Hexagonal Sc2MnSiN4 from first principles

This crystal was built from Sc2CuSiN4 (P-6m2; itself a randomly generated crystal) by replacing Cu by Mn.

Method
The geometry is from PBEsol (Quantum ESPRESSO, 45 Ry cutoff) under symmetry constraints. Single-point runs followed with SCAN (VASP). Values from the machine-learned potential PET-OMat-S follow a separate relaxation.

Computing times, on virtual CPUs of a shared server
Method | k-points | One run
PBEsol (Quantum ESPRESSO) | 12×12×4 | 3.3 min on 8 CPUs
SCAN (VASP) | 12×12×4 | not given
PET-OMat-S | n/a | under 1 s on 1 CPU
One run is the wall time to compute the 8-atom cell from scratch, at fixed geometry with those k-points, plus any analysis of its bands, orbitals and charges, which differs between methods.

A machine-learned potential finds that this structure, once disturbed, distorts and gains at least 277 meV per atom. The density of states is a broadened average over interpolated bands, and can be 20% or more from the value at the Fermi level itself. The formation energy's elemental references include antiferromagnetic fcc Mn. The spins were started parallel, and another order may lie lower.

Structure
The crystal is hexagonal (P-6m2). Its primitive cell in extended XYZ format, in Å:
8
Lattice="3.5192 0 0 -1.7596 3.0477 0 0 0 8.4842" pbc="T T T"
N 0 0 0
N 1.76 1.016 1.85
N 0 2.032 4.242
N 1.76 1.016 6.634
Si 1.76 1.016 0
Sc 0 2.032 2.127
Sc 0 2.032 6.357
Mn 1.76 1.016 4.242

Properties
Method | Formation energy (eV/atom) | Spin moment per atom (μB) | Volume per atom (Å³) | Density of states at E_F (states/eV per atom)
PBEsol | −0.895 | 0.53 | 11.37 | 0.25
PET-OMat-S | −0.841 | n/a | 11.60 | n/a
SCAN | n/a | 0.59 | n/a | 0.11

It has no band gap in PBEsol.

Stability
At 0 K, PET-OMat-S finds it unstable against strain.